Relaxed point defects in SrSiO3 (C2/c)

Each is one defect in a periodic cell, named by the atoms that it adds and removes. Nearby atoms may have rearranged, and its site needn't be the most stable one. Unless it was free, the lattice is the bulk crystal's, which may come from another functional.

One Sr vacancy (O54Si18Sr17, charge -1, atomic moments summing to 0.9 μB), loosely relaxed in r2SCAN:
89
Lattice="-4.0086 0 10.1278 12.3456 0 -0.0034 6.1728 10.7283 -0.0017" pbc="T T T"
Sr 7.219 1.853 0.001
Sr 5.077 5.263 0.002
Sr 9.258 5.368 -0.003
Sr 11.259 8.903 0.02
O 13.319 3.008 0.989
O 7.301 6.493 1.049
O 11.33 6.679 1.115
O 13.535 10.042 1.098
O 17.471 10.273 1.132
O 9.146 2.915 1.155
O 5.35 3.215 1.218
O 15.287 6.499 1.176
O 9.145 9.781 1.294
O 3.872 1.317 2.502
O 6.513 1.327 2.541
Si 5.175 2.337 2.521
Si 12.85 3.291 2.479
O 10.006 4.948 2.542
Si 11.333 5.965 2.535
O 5.154 6.223 2.533
Si 6.702 6.855 2.48
O 6.479 8.508 2.511
Si 5.163 9.531 2.54
Si 12.92 10.408 2.52
O 11.31 2.643 2.603
Si 9.776 3.291 2.567
O 12.652 4.95 2.584
Si 3.61 6.863 2.575
O 16.183 8.517 2.571
O 11.383 9.77 2.573
Si 9.829 10.405 2.578
O 1.231 2.879 3.843
O 7.368 6.483 3.881
O 11.335 6.713 3.941
O 13.589 10.044 3.923
O 5.148 3.045 3.962
O 9.13 2.955 3.987
O 3.013 6.495 4.01
O 9.234 10.116 4.045
O 5.21 10.261 3.956
Sr 5.222 5.28 5.022
Sr 9.248 5.424 5.049
Sr -0.925 1.73 5.071
Sr 3.089 1.845 5.051
Sr 7.257 1.788 5.058
Sr 13.408 5.368 5.067
Sr 7.273 8.938 5.05
Sr 11.437 8.88 5.067
Sr 15.462 9.024 5.095
O 5.381 0.622 6.131
O 11.45 4.189 6.072
O 5.324 7.81 6.108
O 9.362 0.531 6.157
O 3.127 4.044 6.161
O 7.095 4.261 6.194
O 9.349 7.591 6.174
O 13.316 7.82 6.235
O 0.933 0.697 6.274
Si 4.734 0.285 7.55
O 3.2 0.933 7.512
Si 10.855 3.9 7.538
O 9.301 4.535 7.543
O 4.5 5.787 7.543
Si 4.727 7.441 7.542
O 8.032 9.355 7.53
Si 1.659 0.285 7.636
Si 9.336 1.24 7.597
O 7.997 2.249 7.576
O -1.707 2.259 7.619
Si 7.764 3.896 7.596
Si 3.174 4.773 7.578
O 1.859 5.796 7.608
Si 1.636 7.45 7.64
O 3.184 8.081 7.586
Si 9.351 8.34 7.581
O 10.678 9.357 7.573
O -0.808 4.524 8.826
O -3.186 0.362 8.905
O 5.395 7.804 8.94
O 5.364 0.661 8.962
O 3.213 4.032 8.982
O 7.148 4.263 9.019
O 9.354 7.624 9
O 1.193 0.566 9.126
O 1.036 7.812 9.07
Sr 7.288 1.724 10.115
Sr 9.421 5.401 10.095
Sr 11.425 8.937 10.117
Sr 3.264 9.041 10.117

One Si vacancy (O54Si17Sr18, charge -4), loosely relaxed in r2SCAN:
89
Lattice="-4.0086 0 10.1278 12.3456 0 -0.0034 6.1728 10.7283 -0.0017" pbc="T T T"
Sr 11.269 8.861 0.045
Sr 15.463 8.901 0.012
Sr 9.263 5.332 0.099
Sr 11.417 1.832 0.194
O 13.445 2.925 0.25
Sr 13.404 5.235 0.189
O 7.314 6.514 1.04
O 5.146 3.136 1.127
O 15.416 6.47 1.146
O 11.033 6.78 1.118
O 13.51 10.042 1.071
O 17.546 10.177 1.085
O 8.863 3.103 1.186
O 9.109 10.038 1.2
O 6.486 1.348 2.483
O 3.854 1.356 2.549
O 10.942 2.236 2.534
Si 5.171 2.378 2.523
O 12.805 5.447 2.526
Si 11.331 6.047 2.532
O 5.218 6.193 2.547
Si 6.747 6.845 2.491
O 6.537 8.493 2.526
O 16.219 8.495 2.541
Si 5.209 9.506 2.53
O 11.34 9.806 2.524
Si 12.887 10.429 2.486
Si 9.694 3.223 2.576
O 10.149 4.848 2.559
Si 3.671 6.83 2.578
Si 9.792 10.437 2.577
O 5.218 3.112 3.931
O 7.408 6.479 3.889
O 11.052 6.849 3.904
O 13.549 10.051 3.88
O 8.923 3.096 3.992
O 3.112 6.497 4.03
O 9.207 10.068 4.014
O 5.234 10.191 3.961
O 1.246 2.871 4.432
Sr 1.107 5.115 4.833
Sr -0.768 1.837 4.863
Sr 9.302 5.399 5.026
Sr 7.252 1.817 5.102
Sr 3.077 1.864 5.097
Sr 5.294 5.29 5.071
Sr 7.273 8.938 5.086
Sr 11.388 8.864 5.07
Sr 15.452 9.037 5.058
O 9.237 0.49 6.115
O 11.384 4.338 6.067
O 5.349 7.787 6.125
O 5.364 0.6 6.186
O 3.392 4.043 6.218
O 9.291 7.605 6.24
O 13.304 7.949 6.228
O 0.916 0.483 6.283
O 7.124 4.228 6.253
Si 9.359 1.209 7.538
O 10.668 2.241 7.485
Si 10.866 3.903 7.512
O 1.889 5.812 7.49
O 3.177 8.105 7.549
Si 4.723 0.265 7.604
O 3.164 0.884 7.59
O 8.023 2.211 7.621
O 9.319 4.527 7.632
Si 3.219 4.812 7.587
Si 1.637 7.453 7.573
Si 4.728 7.493 7.565
O 10.674 9.332 7.629
Si 1.62 0.229 7.676
Si 7.792 3.867 7.667
O 4.522 5.851 7.684
Si 9.358 8.295 7.67
O 8.038 9.307 7.731
O -0.656 4.27 8.827
O -2.877 0.327 8.858
O 5.37 7.978 8.93
O 5.349 0.655 9.013
O 3.119 4.065 8.987
O 7.061 4.261 9.018
O 1.043 7.761 9.028
O 1.055 0.643 9.106
O 9.42 7.559 9.074
Sr -0.989 1.83 10.09
Sr 3.237 1.879 10.1
Sr 1.093 5.3 10.096
Sr 3.249 9.012 10.093

One interstitial O atom (O55Si18Sr18, charge -2), loosely relaxed in r2SCAN:
91
Lattice="-4.0086 0 10.1278 12.3456 0 -0.0034 6.1728 10.7283 -0.0017" pbc="T T T"
Sr 7.227 1.846 0.044
Sr 5.082 5.305 0.048
Sr 11.261 8.926 0.149
Sr 15.561 9.023 0.178
O 13.504 2.983 1.03
O 7.34 6.528 1.048
O 13.623 10.242 1.024
O 5.016 3.071 1.117
O 11.285 6.638 1.076
O 9.165 9.991 1.097
O 17.614 10.334 1.114
O 9.161 2.888 1.159
O 15.359 6.232 1.175
O 6.327 1.317 2.493
O 3.602 1.374 2.536
Si 4.997 2.293 2.517
O 11.375 2.638 2.526
Si 12.922 3.295 2.486
O 10.009 4.917 2.534
O 12.659 4.949 2.489
Si 11.328 5.944 2.507
O 5.217 6.279 2.529
Si 6.741 6.926 2.483
O 15.958 8.425 2.504
O 6.658 8.578 2.506
O 11.57 9.52 2.498
Si 5.958 10.099 2.543
Si 12.909 10.389 2.466
O 1.165 0.325 2.595
Si 9.823 3.262 2.56
Si 3.602 6.83 2.554
Si 8.965 10.621 2.561
O 1.224 3.002 3.917
O 5.065 3.059 3.922
O 7.417 6.508 3.876
O 11.337 6.66 3.927
O 13.671 10.228 3.881
O 9.215 2.907 3.99
O 3.074 6.327 3.999
O 9.224 10.002 4.025
O 5.263 10.281 3.972
Sr 15.554 9.039 4.842
Sr 11.402 8.94 4.882
Sr 7.243 1.755 4.973
Sr 5.21 5.279 4.984
Sr 13.429 5.398 5.037
Sr -0.869 1.731 5.05
Sr 3.086 1.855 5.11
Sr 9.279 5.45 5.053
Sr 7.305 8.876 5.15
O 9.364 0.472 6.129
O 5.316 0.704 6.129
O 11.48 4.249 6.09
O 5.357 7.757 6.099
O 3.123 4.013 6.221
O 7.137 4.269 6.184
O 9.317 7.595 6.244
O 13.285 7.813 6.173
O 0.993 0.679 6.268
Si 9.352 1.206 7.533
O -1.674 2.233 7.542
O 8.028 2.224 7.548
Si 10.884 3.889 7.523
Si 4.715 7.439 7.521
O 3.179 8.089 7.519
Si 4.749 0.305 7.568
O 3.197 0.944 7.642
Si 7.79 3.876 7.581
O 9.337 4.518 7.572
Si 3.147 4.784 7.61
O 1.836 5.812 7.603
O 4.483 5.783 7.571
Si 1.619 7.477 7.574
Si 9.399 8.365 7.644
O 10.703 9.389 7.565
Si 1.657 0.299 7.668
O 8.06 9.379 7.653
O 5.442 0.701 8.946
O -0.783 4.251 8.917
O 5.372 7.828 8.922
O -2.974 0.474 8.95
O 3.173 4.063 9.031
O 7.168 4.219 9.009
O 1.045 7.86 9.015
O 1.022 0.684 9.077
O 9.436 7.635 9.053
Sr 3.258 8.974 10.01
Sr -0.935 1.798 10.081
Sr 7.307 1.755 10.104
Sr 5.25 5.377 10.112
Sr 9.429 5.447 10.109

One interstitial O atom (O55Si18Sr18, charge -1, atomic moments summing to 0.9 μB), loosely relaxed in r2SCAN:
91
Lattice="-4.0086 0 10.1278 12.3456 0 -0.0034 6.1728 10.7283 -0.0017" pbc="T T T"
Sr 7.228 1.869 0.014
Sr 5.076 5.321 0.041
Sr 11.319 8.837 0.027
Sr 15.561 9.018 0.177
O 13.51 2.994 1.03
O 7.338 6.516 1.042
O 13.523 10.192 0.981
O 5.017 3.09 1.126
O 11.297 6.632 1.074
O 17.621 10.317 1.088
O 9.153 2.888 1.158
O 15.357 6.295 1.161
O 9.357 9.904 1.226
O 1.225 0.263 2.445
Si 12.842 10.41 2.409
O 6.32 1.313 2.476
Si 4.999 2.321 2.525
O 11.375 2.64 2.518
Si 12.922 3.299 2.485
O 10.015 4.915 2.54
O 12.661 4.95 2.51
Si 11.33 5.946 2.51
O 5.208 6.285 2.523
Si 6.742 6.908 2.48
O 15.967 8.456 2.519
O 6.674 8.562 2.497
O 11.452 9.543 2.503
Si 5.983 10.08 2.504
O 3.612 1.391 2.551
Si 9.82 3.259 2.557
Si 3.601 6.859 2.557
Si 9.006 10.644 2.634
O 13.525 10.097 3.832
O 1.227 2.97 3.907
O 5.096 3.057 3.938
O 7.403 6.494 3.881
O 11.333 6.688 3.917
O 5.334 10.307 3.946
O 9.205 2.891 3.982
O 3.071 6.351 3.999
O 9.213 10.069 4.11
Sr 15.548 9.028 4.853
Sr 7.228 1.775 5.009
Sr 5.21 5.288 4.987
Sr 9.272 5.441 5.047
Sr 13.433 5.404 5.037
Sr 11.363 8.911 4.982
Sr -0.873 1.75 5.053
Sr 3.095 1.885 5.153
Sr 7.291 8.87 5.155
O 9.342 0.463 6.121
O 11.478 4.257 6.079
O 5.334 7.764 6.085
O 5.325 0.701 6.152
O 3.115 4.043 6.217
O 7.131 4.231 6.182
O 9.345 7.6 6.236
O 13.285 7.838 6.186
O 0.986 0.689 6.274
Si 9.363 1.192 7.534
O -1.673 2.233 7.526
Si 10.883 3.891 7.511
Si 4.711 7.446 7.515
O 3.18 8.102 7.528
Si 4.747 0.31 7.587
O 8.036 2.209 7.568
Si 7.791 3.864 7.586
O 9.333 4.515 7.563
Si 3.139 4.802 7.612
O 1.831 5.832 7.61
O 4.48 5.794 7.58
Si 1.619 7.495 7.586
Si 9.403 8.363 7.636
O 8.063 9.375 7.641
O 10.706 9.388 7.577
Si 1.649 0.3 7.669
O 3.192 0.943 7.65
O -0.785 4.249 8.909
O 5.384 7.842 8.908
O -2.922 0.462 8.954
O 5.421 0.705 8.973
O 3.16 4.068 9.027
O 7.171 4.218 9.012
O 9.414 7.633 9.047
O 1.059 7.881 9.033
O 1.015 0.66 9.085
Sr 3.281 8.966 10.023
Sr -0.917 1.849 10.064
Sr 7.305 1.754 10.103
Sr 5.252 5.364 10.113
Sr 9.436 5.429 10.11

One interstitial Sr atom (O54Si18Sr19, charge +2), loosely relaxed in r2SCAN:
91
Lattice="-4.0086 0 10.1278 12.3456 0 -0.0034 6.1728 10.7283 -0.0017" pbc="T T T"
Sr 5.111 5.297 0.001
O 7.307 6.481 1.036
O 13.506 10.035 1.045
O 13.516 2.827 1.116
O 5.165 3.101 1.104
O 15.289 6.473 1.141
O 11.318 6.672 1.098
O 9.129 2.888 1.151
O 9.089 10.059 1.189
O 17.576 10.304 1.158
Sr 1.063 0.586 2.45
O 3.868 1.319 2.498
O 6.497 1.321 2.495
Si 5.191 2.356 2.511
O 11.353 2.639 2.495
Si 12.865 3.352 2.489
O 10.031 4.913 2.539
O 12.69 4.967 2.528
Si 11.324 5.966 2.522
O 5.148 6.215 2.514
Si 6.704 6.825 2.471
O 6.471 8.49 2.487
O 16.136 8.5 2.543
Si 5.107 9.453 2.516
O 11.383 9.721 2.539
Si 9.897 10.383 2.538
Si 12.934 10.402 2.483
Si 9.789 3.26 2.553
Si 3.591 6.819 2.556
O 1.194 2.761 3.824
O 5.189 3.076 3.929
O 7.368 6.462 3.872
O 11.347 6.694 3.932
O 13.578 10.042 3.893
O 9.08 10.119 3.895
O 5.299 10.305 3.861
O 9.207 2.885 3.989
O 2.992 6.475 3.989
Sr 5.231 5.274 5.034
Sr 9.252 5.402 5.047
Sr 7.26 1.772 5.062
Sr 3.175 1.893 5.135
Sr 13.406 5.404 5.1
Sr 7.269 8.803 5.117
Sr 11.453 8.846 5.071
Sr 15.413 8.973 5.102
Sr -1.011 1.731 5.151
O 5.311 0.63 6.099
O 11.473 4.21 6.103
O 5.293 7.773 6.086
O 9.336 0.427 6.239
O 0.955 0.651 6.187
O 3.11 4.058 6.161
O 7.123 4.231 6.211
O 9.317 7.594 6.151
O 13.307 7.798 6.223
Si 4.703 0.266 7.53
Si 10.866 3.89 7.543
Si 4.714 7.416 7.528
O 10.668 9.338 7.543
Si 1.618 0.274 7.586
O 3.164 0.911 7.557
Si 9.33 1.189 7.641
O -1.701 2.228 7.598
O 8.009 2.209 7.606
Si 7.785 3.871 7.613
O 9.326 4.523 7.579
Si 3.158 4.764 7.588
O 1.831 5.781 7.628
O 4.49 5.768 7.566
Si 1.62 7.432 7.632
O 3.168 8.062 7.573
Si 9.342 8.33 7.562
O 8.016 9.344 7.573
O 5.347 0.627 8.94
O -0.804 4.264 8.943
O 5.38 7.814 8.922
O 1.025 0.622 9.028
O 3.188 4.009 8.987
O 9.359 7.606 8.98
O -2.987 0.488 9.078
O 7.186 4.215 9.054
O 1.032 7.822 9.062
Sr 7.138 1.768 10.031
Sr -0.794 1.887 10.008
Sr 3.261 8.902 10
Sr 3.234 1.826 10.091
Sr 5.236 5.34 10.108
Sr 9.397 5.449 10.074
Sr 7.291 8.839 10.078
Sr 11.39 8.894 10.072

One interstitial Si atom (O54Si19Sr18, charge +4), loosely relaxed in r2SCAN:
91
Lattice="-4.0086 0 10.1278 12.3456 0 -0.0034 6.1728 10.7283 -0.0017" pbc="T T T"
Sr 5.151 5.395 0.004
Si 1.047 0.636 0.892
O 13.403 10.007 1.006
O 7.349 6.443 1.086
O 11.366 6.597 1.074
O 15.335 6.584 1.093
O 8.998 2.9 1.22
O 5.263 3.242 1.166
O 1.08 2.223 1.265
O 8.558 10.538 1.323
O 5.839 10.599 1.308
O 12.676 4.659 2.241
O 16.4 8.689 2.207
O 11.085 9.906 2.228
Si 12.737 10.404 2.398
O 6.441 1.334 2.476
O 3.807 1.552 2.49
O 11.217 2.487 2.5
O 10.045 4.855 2.547
Si 11.408 5.806 2.453
O 5.176 6.301 2.518
Si 6.754 6.812 2.528
Si 3.672 7.02 2.47
O 6.652 8.501 2.498
Si 5.227 2.463 2.562
Si 12.749 3.061 2.586
Si 9.703 3.228 2.619
Si 5.395 9.554 2.58
Si 9.681 10.672 2.604
O 13.313 9.949 3.812
O 7.394 6.423 3.918
O 11.552 6.52 3.864
O 3.004 6.798 3.895
O 1.088 2.789 3.971
O 5.263 3.127 3.995
O 5.253 10.248 3.979
O 9.147 10.226 4.011
O 9.156 2.874 4.065
Sr 11.391 8.777 4.977
Sr 15.353 9.055 5.05
Sr 7.191 1.786 5.098
Sr 5.277 5.327 5.067
Sr 1.139 5.398 5.056
Sr 9.288 5.371 5.059
Sr 7.28 8.913 5.109
Sr -0.977 1.676 5.2
Sr 3.096 1.912 5.178
O 5.297 0.69 6.137
O 3.139 4.128 6.131
O 9.314 7.585 6.092
O 5.353 7.782 6.092
O 11.5 4.174 6.15
O 13.29 7.83 6.211
O 0.926 0.671 6.274
O 7.139 4.167 6.262
O 9.357 0.338 6.516
Si 4.685 0.251 7.531
Si 4.74 7.438 7.511
O 3.188 8.078 7.544
Si 9.347 8.321 7.496
O 10.666 9.327 7.485
Si 1.616 0.249 7.636
O 3.15 0.899 7.614
Si 10.888 3.915 7.588
O 9.341 4.52 7.628
Si 3.17 4.792 7.579
O 1.844 5.816 7.635
O 4.51 5.792 7.601
Si 1.627 7.467 7.599
O 8.02 9.327 7.568
Si 7.804 3.879 7.667
Si 9.354 1.241 7.799
O -1.683 2.238 7.778
O 8.028 2.202 7.796
O 9.375 7.593 8.917
O 5.367 7.834 8.942
O 5.317 0.557 8.975
O 3.188 4.002 8.963
O -0.783 4.331 8.984
O 1.023 0.568 9.093
O 7.189 4.238 9.102
O 1.089 7.875 9.061
O -2.959 0.566 9.369
Sr 6.791 1.971 10.029
Sr -0.459 2.134 10.012
Sr 3.299 8.553 10.012
Sr 7.382 8.749 10.034
Sr 11.309 8.859 9.993
Sr 3.186 1.822 10.099
Sr 5.237 5.337 10.121
Sr 9.434 5.527 10.06

One interstitial Si atom (O54Si19Sr18, charge +3, atomic moments summing to 0.5 μB), loosely relaxed in r2SCAN:
91
Lattice="-4.0086 0 10.1278 12.3456 0 -0.0034 6.1728 10.7283 -0.0017" pbc="T T T"
Sr 5.153 5.388 0.002
O 13.434 10.012 1.007
O 1.088 2.43 1.148
O 7.335 6.488 1.063
O 11.33 6.626 1.085
O 15.319 6.555 1.104
Si 1.05 0.672 1.191
O 9.022 2.895 1.215
O 5.259 3.221 1.162
O 5.71 10.504 1.183
O 8.703 10.466 1.207
O 16.352 8.655 2.231
O 12.661 4.736 2.278
O 11.146 9.883 2.255
Si 12.776 10.402 2.407
O 6.472 1.334 2.478
O 3.834 1.513 2.508
O 11.249 2.529 2.507
Si 12.789 3.114 2.55
Si 11.38 5.839 2.468
O 5.171 6.287 2.513
Si 6.742 6.836 2.511
Si 3.658 6.996 2.48
O 6.609 8.515 2.517
Si 5.34 9.571 2.54
Si 5.237 2.441 2.558
Si 9.724 3.233 2.612
O 10.024 4.87 2.551
Si 9.7 10.621 2.564
O 13.36 9.957 3.822
O 7.393 6.426 3.895
O 11.503 6.552 3.884
O 3.005 6.755 3.912
O 1.116 2.883 3.958
O 5.278 3.12 3.987
O 9.184 10.168 3.983
O 5.18 10.256 3.952
O 9.167 2.868 4.056
Sr 1.124 5.382 5.038
Sr 11.391 8.797 4.973
Sr 7.207 1.781 5.113
Sr 3.084 1.892 5.12
Sr 5.282 5.32 5.055
Sr 9.281 5.377 5.063
Sr 7.27 8.936 5.074
Sr 15.375 9.052 5.067
Sr -0.969 1.685 5.176
O 5.305 0.668 6.119
O 3.15 4.095 6.129
O 9.3 7.587 6.101
O 5.354 7.78 6.09
O 0.932 0.668 6.246
O 11.489 4.167 6.153
O 13.283 7.818 6.204
O 7.144 4.152 6.262
O 9.372 0.265 6.651
Si 4.685 0.252 7.519
Si 4.736 7.427 7.508
O 3.181 8.05 7.536
Si 9.333 8.323 7.505
O 10.656 9.328 7.489
Si 1.618 0.262 7.617
O 3.153 0.908 7.581
Si 10.885 3.9 7.596
O 9.338 4.514 7.635
Si 3.174 4.777 7.568
O 1.842 5.792 7.61
O 4.513 5.778 7.582
Si 1.621 7.442 7.589
O 8.011 9.338 7.564
Si 7.806 3.861 7.674
O -1.68 2.23 7.783
O 8.041 2.192 7.801
Si 9.365 1.211 7.915
O 9.36 7.596 8.926
O 5.364 7.829 8.933
O 5.313 0.571 8.958
O 3.191 4.006 8.963
O -0.777 4.331 8.982
O 1.07 7.847 9.043
O 1.036 0.595 9.073
O 7.173 4.241 9.094
O -2.956 0.637 9.509
Sr 6.854 1.929 10.045
Sr -0.517 2.098 10.035
Sr 3.276 8.656 9.986
Sr 7.356 8.777 10.04
Sr 11.326 8.857 9.999
Sr 3.2 1.822 10.093
Sr 5.224 5.351 10.124
Sr 9.418 5.508 10.072

O in place of one Sr atom (O55Si18Sr17, charge -2), loosely relaxed in r2SCAN:
90
Lattice="-4.0086 0 10.1278 12.3456 0 -0.0034 6.1728 10.7283 -0.0017" pbc="T T T"
Sr 7.186 1.842 0.001
Sr 5.04 5.211 0.007
Sr 11.241 8.94 0.011
O 7.294 6.489 1.033
O 9.174 2.881 1.132
O 11.31 6.693 1.085
O 13.545 10.034 1.102
O 17.439 10.257 1.117
O 1.089 2.293 1.206
O 5.406 3.2 1.214
O 15.278 6.552 1.161
O 9.161 9.757 1.29
O 2.027 3.504 1.438
O 3.896 1.3 2.52
Si 5.183 2.341 2.517
O 11.382 2.687 2.529
Si 9.832 3.275 2.531
Si 13.003 3.27 2.517
O 9.989 4.946 2.503
O 12.629 4.917 2.463
Si 11.331 5.943 2.488
O 5.139 6.229 2.518
Si 6.691 6.854 2.46
O 6.468 8.509 2.492
Si 5.155 9.534 2.533
Si 12.922 10.399 2.522
O 6.523 1.314 2.555
Si 3.598 6.875 2.573
O 16.174 8.526 2.599
O 11.389 9.754 2.571
Si 9.827 10.393 2.573
O 7.356 6.478 3.861
O 11.364 6.673 3.907
O 13.592 10.022 3.922
O 5.22 10.282 3.936
O 1.161 2.949 4.007
O 9.188 2.93 3.953
O 5.164 3.049 3.962
O 2.991 6.479 3.994
O 9.242 10.095 4.046
Sr 3.1 1.841 5.013
Sr 7.27 1.792 5.033
Sr 5.204 5.268 4.996
Sr 9.249 5.408 5.024
Sr 11.435 8.859 5.04
Sr 7.268 8.96 5.026
Sr -0.934 1.764 5.072
Sr 13.387 5.348 5.066
Sr 15.464 9.04 5.108
O 11.411 4.208 6.048
O 9.354 0.545 6.122
O 5.406 0.614 6.115
O 5.316 7.811 6.091
O 3.147 4.04 6.157
O 7.064 4.285 6.219
O 9.353 7.566 6.157
O 13.312 7.816 6.235
O 0.918 0.682 6.254
Si 4.726 0.278 7.515
O 3.198 0.926 7.458
O 7.978 2.25 7.548
Si 10.843 3.918 7.525
O 9.281 4.551 7.531
O 4.507 5.786 7.542
Si 4.726 7.44 7.528
O 8.03 9.346 7.486
O 10.675 9.349 7.534
Si 1.652 0.282 7.614
Si 9.322 1.232 7.575
O 10.608 2.278 7.615
Si 7.759 3.895 7.602
Si 3.181 4.769 7.571
O 1.863 5.786 7.602
Si 1.633 7.439 7.639
O 3.181 8.073 7.581
Si 9.346 8.338 7.55
O -0.826 4.574 8.792
O -3.238 0.348 8.865
O 5.334 0.64 8.943
O 5.403 7.811 8.918
O 3.224 4.021 8.971
O 9.353 7.648 8.983
O 1.207 0.557 9.104
O 7.186 4.226 9.06
O 1.03 7.804 9.065
Sr 7.232 1.669 10.068
Sr 5.238 5.366 10.117
Sr 9.451 5.462 10.061
Sr 11.422 8.932 10.099
Sr 3.279 9.079 10.108

O in place of one Sr atom (O55Si18Sr17, charge -4), loosely relaxed in r2SCAN:
90
Lattice="-4.0086 0 10.1278 12.3456 0 -0.0034 6.1728 10.7283 -0.0017" pbc="T T T"
Sr 3.036 1.81 0.016
Sr 5.047 5.244 0.015
Sr 9.247 5.368 0.05
Sr 13.354 5.414 0.001
Sr 7.266 1.847 0.1
Sr 7.246 9.073 0.061
Sr 11.347 1.685 0.162
Sr 11.23 8.958 0.186
O 13.432 3.03 1.026
O 13.686 10.225 1.031
O 7.261 6.444 1.05
O 11.25 6.678 1.096
O 9.217 9.97 1.148
O 17.395 10.179 1.079
O 9.211 2.871 1.199
O 5.116 3.087 1.159
O 15.27 6.326 1.189
O 16.152 8.415 2.418
O 6.369 1.27 2.514
O 3.686 1.379 2.524
Si 12.919 3.304 2.529
O 9.985 4.949 2.534
O 12.626 4.99 2.487
Si 11.301 5.966 2.523
O 5.131 6.136 2.531
Si 6.67 6.794 2.495
O 6.432 8.435 2.496
O 11.689 9.421 2.525
Si 5.119 9.489 2.52
Si 12.974 10.354 2.48
O 1.216 0.422 2.62
Si 5.061 2.283 2.551
O 11.372 2.699 2.633
Si 9.819 3.277 2.635
Si 3.591 6.788 2.564
Si 8.901 10.68 2.579
O 1.456 3.217 3.84
O 7.334 6.375 3.873
O 13.779 10.211 3.864
O 5.135 3.053 3.952
O 9.008 3.053 3.975
O 3.023 6.496 4.029
O 11.306 6.671 3.951
O 9.279 10.02 4.02
O 5.001 10.093 3.97
Sr 11.327 8.932 4.889
Sr 7.297 1.717 5.04
Sr 5.235 5.246 5.046
Sr 13.375 5.352 5.044
Sr 7.108 9.325 5.012
Sr 2.969 1.848 5.062
Sr 9.253 5.435 5.099
Sr 15.455 9.047 5.087
O 5.291 0.679 6.129
O 3.184 4.031 6.229
O 11.445 4.476 6.215
O 9.255 7.655 6.2
O 5.35 7.824 6.181
O 13.284 7.824 6.235
O 9.04 0.326 6.347
O 1.081 0.713 6.313
O 7.079 4.256 6.282
O 10.595 2.231 7.532
Si 10.846 3.867 7.544
Si 4.756 0.307 7.582
Si 9.296 1.207 7.622
O 9.288 4.512 7.641
Si 3.178 4.78 7.625
O 1.85 5.787 7.621
O 4.494 5.805 7.618
Si 1.61 7.445 7.627
Si 4.717 7.465 7.596
O 3.159 8.078 7.617
Si 9.327 8.375 7.613
O 10.662 9.385 7.582
Si 1.673 0.342 7.728
O 7.971 2.237 7.696
Si 7.749 3.874 7.675
O 8.03 9.409 7.742
O 3.231 0.964 7.751
O 5.511 0.643 8.944
O 3.187 4.047 9.04
O -0.833 4.185 8.976
O 9.415 7.598 9.003
O 5.346 7.839 9.009
O -2.958 0.522 9.076
O 1.033 0.73 9.139
O 7.131 4.272 9.091
O 1.003 7.772 9.066
Sr 11.428 8.952 10.1

O in place of one Sr atom (O55Si18Sr17, charge -1, atomic moments summing to 0.8 μB), loosely relaxed in r2SCAN:
90
Lattice="-4.0086 0 10.1278 12.3456 0 -0.0034 6.1728 10.7283 -0.0017" pbc="T T T"
Sr 5.042 5.222 0
Sr 11.221 8.955 0.008
O 7.293 6.483 1.03
O 9.15 2.867 1.105
O 11.343 6.686 1.084
O 13.524 10.035 1.094
O 17.437 10.275 1.124
O 1.322 2.805 1.218
O 5.39 3.212 1.235
O 15.254 6.52 1.16
O 9.131 9.776 1.308
O 2.521 3.463 1.372
O 11.385 2.602 2.41
O 12.683 4.893 2.425
O 3.879 1.314 2.525
Si 5.184 2.344 2.535
Si 9.808 3.241 2.498
O 10.055 4.895 2.493
Si 11.359 5.94 2.481
O 5.127 6.223 2.511
Si 6.681 6.846 2.454
O 6.451 8.5 2.491
Si 5.138 9.527 2.529
Si 12.913 10.398 2.52
O 6.515 1.314 2.556
Si 12.846 3.287 2.638
Si 3.583 6.863 2.565
O 16.159 8.516 2.569
O 11.375 9.76 2.57
Si 9.817 10.399 2.586
O 7.356 6.463 3.849
O 9.231 2.882 3.935
O 11.407 6.639 3.908
O 13.579 10.022 3.922
O 5.194 10.27 3.937
O 1.129 2.908 4.02
O 5.168 3.038 3.984
O 2.979 6.481 3.993
O 9.245 10.104 4.064
Sr 7.266 1.776 5.045
Sr 5.205 5.27 4.998
Sr 9.24 5.397 5.022
Sr 7.26 8.946 5.016
Sr 11.435 8.855 5.036
Sr 3.124 1.832 5.053
Sr 13.396 5.393 5.137
Sr 15.455 9.023 5.1
Sr -0.977 1.696 5.151
O 11.416 4.185 6.036
O 5.38 0.631 6.113
O 9.344 7.553 6.145
O 5.31 7.808 6.09
O 9.353 0.504 6.184
O 0.922 0.673 6.238
O 3.121 4.051 6.158
O 7.06 4.271 6.212
O 13.311 7.808 6.243
Si 4.707 0.269 7.51
O 3.181 0.919 7.478
Si 10.842 3.918 7.516
O 9.277 4.547 7.51
O 4.502 5.786 7.542
Si 4.726 7.442 7.53
Si 9.334 8.338 7.531
O 8.017 9.34 7.476
O 10.665 9.343 7.509
Si 1.633 0.272 7.61
Si 9.319 1.23 7.617
O 7.972 2.242 7.551
O 10.602 2.28 7.628
Si 7.756 3.889 7.595
Si 3.177 4.771 7.578
O 1.863 5.798 7.622
O 3.181 8.081 7.588
Si 1.632 7.453 7.654
O 11.501 4.597 8.779
O -3.235 0.4 8.947
O 5.315 0.616 8.941
O 5.401 7.799 8.925
O 3.224 4.019 8.975
O 9.343 7.663 8.972
O 1.167 0.548 9.091
O 7.202 4.222 9.063
O 1.026 7.823 9.076
Sr 7.172 1.642 10.008
Sr 9.426 5.523 9.992
Sr 3.132 1.832 10.112
Sr 5.232 5.368 10.095
Sr 11.408 8.933 10.102
Sr 3.267 9.061 10.113
